Relaxed structures: Sr2TaNb4O9

In Sr2TaNb4O9, one O atom in 18 (next to 2 Ta) was replaced by C, N or Se. All runs used one cell of 32 atoms, in which the atoms and the lattice relaxed.

Sr2TaNb4O9 (P4/mmm), relaxed in r2SCAN:
{"group": "P4/mmm", "cell": {"a": 4.147, "c": 12.055}, "sites": [["Nb", "2e", 0, 0.5, 0.5], ["Nb", "2h", 0.5, 0.5, 0.3363], ["O", "1b", 0, 0, 0.5], ["O", "2f", 0, 0.5, 0], ["O", "2h", 0.5, 0.5, 0.1603], ["O", "4i", 0, 0.5, 0.3224], ["Sr", "2g", 0, 0, 0.1749], ["Ta", "1c", 0.5, 0.5, 0]]}

Sr2TaNb4O9 (P4/mmm), relaxed in PBEsol:
{"group": "P4/mmm", "cell": {"a": 4.125, "c": 12.005}, "sites": [["Nb", "2e", 0, 0.5, 0.5], ["Nb", "2h", 0.5, 0.5, 0.3357], ["O", "1b", 0, 0, 0.5], ["O", "2f", 0, 0.5, 0], ["O", "2h", 0.5, 0.5, 0.1613], ["O", "4i", 0, 0.5, 0.3227], ["Sr", "2g", 0, 0, 0.1752], ["Ta", "1c", 0.5, 0.5, 0]]}

Sr2TaNb4O9 (P4/mmm), relaxed in r2SCAN+D3(BJ):
{"group": "P4/mmm", "cell": {"a": 4.135, "c": 12.011}, "sites": [["Nb", "2e", 0, 0.5, 0.5], ["Nb", "2h", 0.5, 0.5, 0.3362], ["O", "1b", 0, 0, 0.5], ["O", "2f", 0, 0.5, 0], ["O", "2h", 0.5, 0.5, 0.1606], ["O", "4i", 0, 0.5, 0.322], ["Sr", "2g", 0, 0, 0.1748], ["Ta", "1c", 0.5, 0.5, 0]]}

C substituting for O (next to 2 Ta) in Sr2TaNb4O9 (P4/mmm), 1 in 18, relaxed in r2SCAN:
{"group": "Fmmm", "cell": {"a": 8.258, "b": 8.374, "c": 24.15}, "sites": [["C", "4a", 0, 0, 0], ["Nb", "8f", 0.25, 0.25, 0.25], ["Nb", "8i", 0, 0, 0.2494], ["Nb", "16m", 0, 0.2493, 0.1666], ["O", "4b", 0, 0, 0.5], ["O", "8d", 0.25, 0, 0.25], ["O", "8e", 0.25, 0.25, 0], ["O", "8i", 0, 0, 0.1604], ["O", "8i", 0, 0, 0.3362], ["O", "16j", 0.25, 0.25, 0.1619], ["O", "16m", 0, 0.231, 0.4188], ["Sr", "16n", 0.2356, 0, 0.4205], ["Ta", "8h", 0, 0.2375, 0]]}

C substituting for O (next to 2 Ta) in Sr2TaNb4O9 (P4/mmm), 1 in 18, relaxed in PBEsol:
{"group": "Fmmm", "cell": {"a": 8.216, "b": 8.334, "c": 24.045}, "sites": [["C", "4a", 0, 0, 0], ["Nb", "8f", 0.25, 0.25, 0.25], ["Nb", "8i", 0, 0, 0.2495], ["Nb", "16m", 0, 0.2495, 0.1664], ["O", "4b", 0, 0, 0.5], ["O", "8d", 0.25, 0, 0.25], ["O", "8e", 0.25, 0.25, 0], ["O", "8i", 0, 0, 0.1606], ["O", "8i", 0, 0, 0.336], ["O", "16j", 0.25, 0.25, 0.1621], ["O", "16m", 0, 0.2305, 0.4185], ["Sr", "16n", 0.2369, 0, 0.4206], ["Ta", "8h", 0, 0.239, 0]]}

C substituting for O (next to 2 Ta) in Sr2TaNb4O9 (P4/mmm), 1 in 18, relaxed in r2SCAN+D3(BJ):
{"group": "Fmmm", "cell": {"a": 8.236, "b": 8.348, "c": 24.057}, "sites": [["C", "4a", 0, 0, 0], ["Nb", "8f", 0.25, 0.25, 0.25], ["Nb", "8i", 0, 0, 0.2493], ["Nb", "16m", 0, 0.2495, 0.1666], ["O", "4b", 0, 0, 0.5], ["O", "8d", 0.25, 0, 0.25], ["O", "8e", 0.25, 0.25, 0], ["O", "8i", 0, 0, 0.16], ["O", "8i", 0, 0, 0.3363], ["O", "16j", 0.25, 0.25, 0.1616], ["O", "16m", 0, 0.2308, 0.4187], ["Sr", "16n", 0.2364, 0, 0.4203], ["Ta", "8h", 0, 0.2378, 0]]}

N substituting for O (next to 2 Ta) in Sr2TaNb4O9 (P4/mmm), 1 in 18, relaxed in r2SCAN:
{"group": "Fmmm", "cell": {"a": 8.273, "b": 8.307, "c": 24.128}, "sites": [["N", "4a", 0, 0, 0], ["Nb", "8f", 0.25, 0.25, 0.25], ["Nb", "8i", 0, 0, 0.2495], ["Nb", "16m", 0, 0.2496, 0.1676], ["O", "4b", 0, 0, 0.5], ["O", "8d", 0.25, 0, 0.25], ["O", "8e", 0.25, 0.25, 0], ["O", "8i", 0, 0, 0.1605], ["O", "8i", 0, 0, 0.3375], ["O", "16j", 0.25, 0.25, 0.1614], ["O", "16m", 0, 0.2395, 0.4195], ["Sr", "16n", 0.24, 0, 0.4166], ["Ta", "8h", 0, 0.2395, 0]]}

N substituting for O (next to 2 Ta) in Sr2TaNb4O9 (P4/mmm), 1 in 18, relaxed in PBEsol:
{"group": "Fmmm", "cell": {"a": 8.23, "b": 8.266, "c": 24.021}, "sites": [["N", "4a", 0, 0, 0], ["Nb", "8f", 0.25, 0.25, 0.25], ["Nb", "8i", 0, 0, 0.2497], ["Nb", "16m", 0, 0.2496, 0.1673], ["O", "4b", 0, 0, 0.5], ["O", "8d", 0.25, 0, 0.25], ["O", "8e", 0.25, 0.25, 0], ["O", "8i", 0, 0, 0.1608], ["O", "8i", 0, 0, 0.3374], ["O", "16j", 0.25, 0.25, 0.1616], ["O", "16m", 0, 0.2393, 0.419], ["Sr", "16n", 0.2408, 0, 0.4169], ["Ta", "8h", 0, 0.2404, 0]]}

N substituting for O (next to 2 Ta) in Sr2TaNb4O9 (P4/mmm), 1 in 18, relaxed in r2SCAN+D3(BJ):
{"group": "Fmmm", "cell": {"a": 8.25, "b": 8.284, "c": 24.037}, "sites": [["N", "4a", 0, 0, 0], ["Nb", "8f", 0.25, 0.25, 0.25], ["Nb", "8i", 0, 0, 0.2494], ["Nb", "16m", 0, 0.2497, 0.1676], ["O", "4b", 0, 0, 0.5], ["O", "8d", 0.25, 0, 0.25], ["O", "8e", 0.25, 0.25, 0], ["O", "8i", 0, 0, 0.1602], ["O", "8i", 0, 0, 0.3376], ["O", "16j", 0.25, 0.25, 0.1612], ["O", "16m", 0, 0.2394, 0.4194], ["Sr", "16n", 0.2407, 0, 0.4165], ["Ta", "8h", 0, 0.2398, 0]]}

Se substituting for O (next to 2 Ta) in Sr2TaNb4O9 (P4/mmm), 1 in 18, relaxed in r2SCAN:
{"group": "Fmm2", "cell": {"a": 8.549, "b": 24.163, "c": 8.387}, "sites": [["Nb", "8b", 0.25, 0.25, 0.4953], ["Nb", "8c", 0, 0.2482, 0.7461], ["Nb", "16e", 0.2497, 0.169, 0.2469], ["O", "4a", 0, 0, 0.2982], ["O", "8c", 0, 0.1595, 0.748], ["O", "8c", 0, 0.1653, 0.2414], ["O", "8c", 0, 0.2489, 0.496], ["O", "8d", 0.1938, 0, 0.997], ["O", "16e", 0.2199, 0.0799, 0.2584], ["O", "16e", 0.2492, 0.1622, 0.9971], ["Se", "4a", 0, 0, 0.6708], ["Sr", "8c", 0, 0.0899, 0.0077], ["Sr", "8c", 0, 0.1035, 0.4829], ["Ta", "8d", 0.2288, 0, 0.2876]]}

Se substituting for O (next to 2 Ta) in Sr2TaNb4O9 (P4/mmm), 1 in 18, relaxed in PBEsol:
{"group": "Fmm2", "cell": {"a": 8.483, "b": 24.086, "c": 8.323}, "sites": [["Nb", "8b", 0.25, 0.25, 0.4955], ["Nb", "8c", 0, 0.2484, 0.7463], ["Nb", "16e", 0.2497, 0.1684, 0.2471], ["O", "4a", 0, 0, 0.2941], ["O", "8c", 0, 0.1599, 0.748], ["O", "8c", 0, 0.1652, 0.2413], ["O", "8c", 0, 0.2489, 0.4962], ["O", "8d", 0.1916, 0, 0.9991], ["O", "16e", 0.2221, 0.0805, 0.2602], ["O", "16e", 0.2492, 0.1624, 0.9973], ["Se", "4a", 0, 0, 0.6656], ["Sr", "8c", 0, 0.0891, 0.0067], ["Sr", "8c", 0, 0.1039, 0.483], ["Ta", "8d", 0.2295, 0, 0.2863]]}

Se substituting for O (next to 2 Ta) in Sr2TaNb4O9 (P4/mmm), 1 in 18, relaxed in r2SCAN+D3(BJ):
{"group": "Fmm2", "cell": {"a": 8.522, "b": 24.074, "c": 8.355}, "sites": [["Nb", "8b", 0.25, 0.25, 0.4952], ["Nb", "8c", 0, 0.2482, 0.7461], ["Nb", "16e", 0.2497, 0.1689, 0.2468], ["O", "4a", 0, 0, 0.2993], ["O", "8c", 0, 0.1592, 0.748], ["O", "8c", 0, 0.1652, 0.2412], ["O", "8c", 0, 0.2489, 0.4959], ["O", "8d", 0.1934, 0, 0.9981], ["O", "16e", 0.2201, 0.08, 0.2583], ["O", "16e", 0.2491, 0.162, 0.997], ["Se", "4a", 0, 0, 0.6709], ["Sr", "8c", 0, 0.0898, 0.0071], ["Sr", "8c", 0, 0.1033, 0.483], ["Ta", "8d", 0.2289, 0, 0.2874]]}
